Relaxed structures: R-3m Bi(01-12) on P4/mmm TiAlN2(001) [rock salt (100)]

2 cells of Bi(01-12) on 5 of TiAlN2(001), with [2-201] along [120]; the film is strained by +2.2% and −3.5% in the plane and +0.7% along its normal. The learned potential PET-MAD placed the film on the substrate, for up to three pairs of terminations. DFT then relaxed up to 6 Å on each side of the interface, with the rest of the substrate held and the rest of the film rigid, and the same atoms of each slab alone.

The interface (Al15Bi16N30Ti15), relaxed in r2SCAN+rVV10:
76
Lattice="2.9234 5.8468 0 -5.8468 2.9234 0 0 0 38.4" pbc="T T F"
N -1.466 1.462 7.643
N -4.39 4.386 7.643
N -1.466 4.386 7.643
N 1.457 4.385 7.643
N -1.466 7.309 7.643
Al 0 0.003 7.729
Al -2.924 2.926 7.729
Al 0 2.926 7.729
Al -2.924 5.849 7.729
Al 0 5.849 7.729
N -0.001 0 9.807
Ti -1.462 1.462 9.801
N -2.924 2.923 9.807
N -0.001 2.923 9.807
Ti -4.386 4.385 9.801
Ti -1.462 4.385 9.801
Ti 1.461 4.385 9.801
N -2.924 5.846 9.807
N -0.001 5.846 9.807
Ti -1.462 7.308 9.801
Al 0 0 11.885
N -1.462 1.462 11.885
Al -2.923 2.923 11.885
Al 0 2.923 11.885
N -4.385 4.385 11.885
N -1.462 4.385 11.885
N 1.462 4.385 11.885
Al -2.923 5.847 11.885
Al 0 5.847 11.885
N -1.462 7.308 11.885
Ti -1.464 1.459 13.983
N -2.925 2.918 13.963
N -0.001 2.917 13.957
Ti -4.386 4.378 13.984
Ti -1.46 4.378 13.981
Ti 1.46 4.377 13.983
N -2.923 5.84 13.961
N 0.001 5.841 13.963
Ti -1.46 7.3 13.982
N -2.924 8.762 13.963
N -1.462 1.462 16.062
Al -2.922 2.907 16.098
Al -0.011 2.92 16.096
N -4.397 4.373 16.054
N -1.458 4.372 16.059
N 1.464 4.367 16.052
Al -2.911 5.826 16.091
Al -0.005 5.837 16.098
N -1.461 7.289 16.071
Al -2.927 8.752 16.085
N -2.929 8.743 18.047
N -2.946 2.911 18.063
N 0.003 2.913 18.086
N -2.925 5.806 18.051
N 0.024 5.833 18.053
Ti -1.452 1.44 18.231
Ti -4.383 4.36 18.18
Ti 1.462 4.362 18.199
Ti -1.457 4.352 18.276
Ti -1.481 7.275 18.258
Bi -2.065 2.362 21.104
Bi -0.985 5.385 21.091
Bi -3.549 7.097 21.121
Bi -5.118 3.996 21.165
Bi -2.28 2.205 24.31
Bi -4.844 3.925 24.326
Bi -3.806 6.835 24.306
Bi -0.68 5.282 24.393
Bi -2.026 2.376 27.614
Bi -3.488 6.761 27.614
Bi -5.224 3.747 27.686
Bi -0.839 5.209 27.686
Bi -2.242 2.308 30.66
Bi -3.704 6.693 30.66
Bi -4.858 3.872 30.779
Bi -0.473 5.334 30.779

The strained slab of R-3m Bi(01-12) alone (Bi16), relaxed in r2SCAN+rVV10:
16
Lattice="2.9234 5.8468 0 -5.8468 2.9234 0 0 0 23.04" pbc="T T F"
Bi -2.007 2.242 6.657
Bi -3.469 6.628 6.657
Bi -5.25 3.597 6.86
Bi -0.866 5.058 6.86
Bi -2.312 2.14 9.731
Bi -3.774 6.526 9.731
Bi -4.944 3.7 9.912
Bi -0.56 5.162 9.912
Bi -2.183 2.224 13.217
Bi -3.644 6.609 13.217
Bi -5.381 3.595 13.289
Bi -0.996 5.057 13.289
Bi -2.399 2.156 16.262
Bi -3.861 6.541 16.262
Bi -5.015 3.72 16.381
Bi -0.63 5.182 16.381

The interface (Al15Bi16N30Ti15), relaxed in r2SCAN+rVV10:
76
Lattice="2.9234 5.8468 0 -5.8468 2.9234 0 0 0 38.4" pbc="T T F"
Ti -1.467 1.46 7.708
N -2.929 2.923 7.659
N -0.005 2.923 7.659
Ti -4.39 4.384 7.708
Ti -1.467 4.384 7.708
Ti 1.457 4.384 7.708
N -2.929 5.846 7.659
N -0.005 5.846 7.659
N 2.918 5.846 7.659
Ti -1.467 7.307 7.708
Al 0 0 9.715
N -1.463 1.462 9.716
Al -2.923 2.924 9.715
Al 0 2.923 9.715
N -4.386 4.385 9.716
N -1.463 4.385 9.716
N 1.461 4.385 9.716
Al -2.923 5.847 9.715
Al 0 5.847 9.715
N -1.463 7.309 9.716
N 0 0 11.795
Ti -1.462 1.462 11.795
N -2.923 2.923 11.795
N 0 2.923 11.795
Ti -4.385 4.385 11.795
Ti -1.462 4.385 11.795
Ti 1.462 4.385 11.795
N -2.923 5.847 11.795
N 0 5.847 11.795
Ti -1.462 7.308 11.795
N -1.46 1.461 13.883
Al -5.844 2.926 13.913
Al -2.925 2.927 13.901
Al -0.002 2.925 13.908
N -4.39 4.386 13.882
N -1.458 4.384 13.882
N 1.46 4.389 13.881
Al -2.92 5.848 13.897
Al -0.002 5.844 13.905
N -1.46 7.312 13.88
N -2.92 5.85 15.932
N 0.001 0.005 15.97
Ti -1.484 1.481 16.017
N -2.923 2.929 15.951
N -0.004 2.924 15.971
Ti -4.354 4.397 16.03
Ti -1.477 4.397 16.044
Ti 1.462 4.369 16.02
N 0 5.845 15.967
Ti -1.456 7.295 16.032
Al 0 0.006 18.034
N -1.46 1.442 18.075
Al -0.007 2.912 18.123
N -4.424 4.397 18.08
N -1.439 4.377 18.101
N 1.47 4.391 18.062
N -1.448 7.336 18.073
Al 0.016 5.838 18.174
Al -2.941 2.933 18.279
Al -2.918 5.876 18.356
Bi -3.415 3.318 21.221
Bi 0.79 5.322 21.221
Bi -2.581 6.291 21.174
Bi -0.629 2.141 21.315
Bi 0.59 5.138 24.327
Bi -0.409 2.204 24.39
Bi -3.704 3.38 24.421
Bi -2.133 6.509 24.527
Bi -3.472 3.624 27.724
Bi 0.913 5.086 27.724
Bi -0.823 2.073 27.795
Bi -2.285 6.458 27.795
Bi -3.688 3.557 30.769
Bi 0.697 5.018 30.769
Bi -0.457 2.197 30.888
Bi -1.919 6.582 30.888
